Relaxed structures: P42/mnm MoO2(001) on P42/nmc HfO2(001)

1 cell of MoO2(001) on 2 of HfO2(001), with [010] along [110]; the film is strained by +2.6% and +2.6% in the plane and −1.5% along its normal. The learned potential PET-MAD placed the film on the substrate, for up to three pairs of terminations. DFT then relaxed up to 6 Å on each side of the interface, with the rest of the substrate held and the rest of the film rigid, and the same atoms of each slab alone.

The interface (14 Hf, 9 Mo and 46 O atoms), relaxed in r2SCAN+rVV10:
69
Lattice="3.5642 3.5642 0 -3.5642 3.5642 0 0 0 43.2" pbc="T T F"
O -1.809 3.572 6.886
O 1.755 3.572 6.886
Hf 1.76 1.789 7.83
Hf 1.76 5.354 7.83
O -0.022 1.791 8.764
O -0.022 5.355 8.764
O -1.803 3.571 9.495
O 1.761 3.571 9.495
Hf -0.024 3.565 10.468
Hf 3.541 3.565 10.468
O -0.004 1.783 11.467
O -0.004 5.347 11.467
O -1.78 3.564 12.065
O 1.784 3.564 12.065
Hf -1.782 1.782 13.078
Hf 1.782 1.782 13.078
O 0 1.782 14.116
O 0 5.346 14.116
O -1.782 3.564 14.616
O 1.782 3.564 14.616
Hf 0 0 15.654
Hf 0 3.564 15.654
O 0 1.782 16.692
O 0 5.346 16.692
O -1.782 3.564 17.192
O 1.782 3.564 17.192
Hf -1.782 1.782 18.23
Hf 1.782 1.782 18.23
O -0.009 5.591 19.161
O 0.011 1.769 19.297
O 1.705 3.682 19.806
O -1.699 3.602 19.886
Hf 3.518 3.524 20.729
Hf 0.029 3.432 20.966
O -0.07 5.337 21.706
O 0.338 1.614 21.915
O 1.874 3.582 22.472
O -1.315 3.36 22.658
Hf -1.466 5.303 23.38
Hf -1.273 1.637 23.649
O 0.351 5.177 24.265
O 0.476 0.954 24.371
O 2.009 3.006 25.34
O -1.257 2.795 25.513
Mo 0.358 6.584 25.751
O 0.398 1.001 26.933
O 0.291 4.93 26.891
Mo 0.331 2.991 26.952
O -1.213 2.939 28.194
O 1.907 2.988 28.177
Mo 0.346 6.522 28.2
Mo 0.354 2.966 29.444
O 0.336 4.977 29.54
O 0.357 0.948 29.555
O -1.213 2.962 30.897
O 1.917 2.965 30.898
Mo 0.354 6.529 30.896
O 0.353 0.949 32.287
O 0.353 4.978 32.287
Mo 0.352 2.961 32.458
Mo 0.352 6.526 33.638
O -1.22 2.961 33.66
O 1.923 2.96 33.663
O 0.352 0.981 34.949
Mo 0.351 2.963 34.96
O 0.351 4.945 34.952
Mo 0.35 6.527 36.062
O -1.363 2.966 36.291
O 2.062 2.966 36.297

The strained slab of P42/mnm MoO2(001) alone (9 Mo and 18 O atoms), relaxed in r2SCAN+rVV10:
27
Lattice="3.5642 3.5642 0 -3.5642 3.5642 0 0 0 24" pbc="T T F"
O -1.351 2.952 6.678
O 2.07 2.954 6.678
Mo 0.359 6.517 6.857
O 0.359 0.97 7.976
Mo 0.359 2.954 8.012
O 0.36 4.937 7.976
O -1.208 2.953 9.29
O 1.927 2.953 9.29
Mo 0.359 6.518 9.37
Mo 0.36 2.954 10.531
O 0.36 0.959 10.628
O 0.359 4.947 10.628
O -1.206 2.95 11.961
O 1.924 2.953 11.962
Mo 0.36 6.518 11.961
O 0.36 0.937 13.351
O 0.359 4.967 13.351
Mo 0.359 2.949 13.522
O -1.213 2.95 14.725
O 1.929 2.949 14.728
Mo 0.359 6.514 14.702
O 0.358 0.969 16.014
Mo 0.357 2.952 16.024
O 0.357 4.933 16.016
Mo 0.357 6.516 17.126
O -1.356 2.955 17.355
O 2.069 2.954 17.361
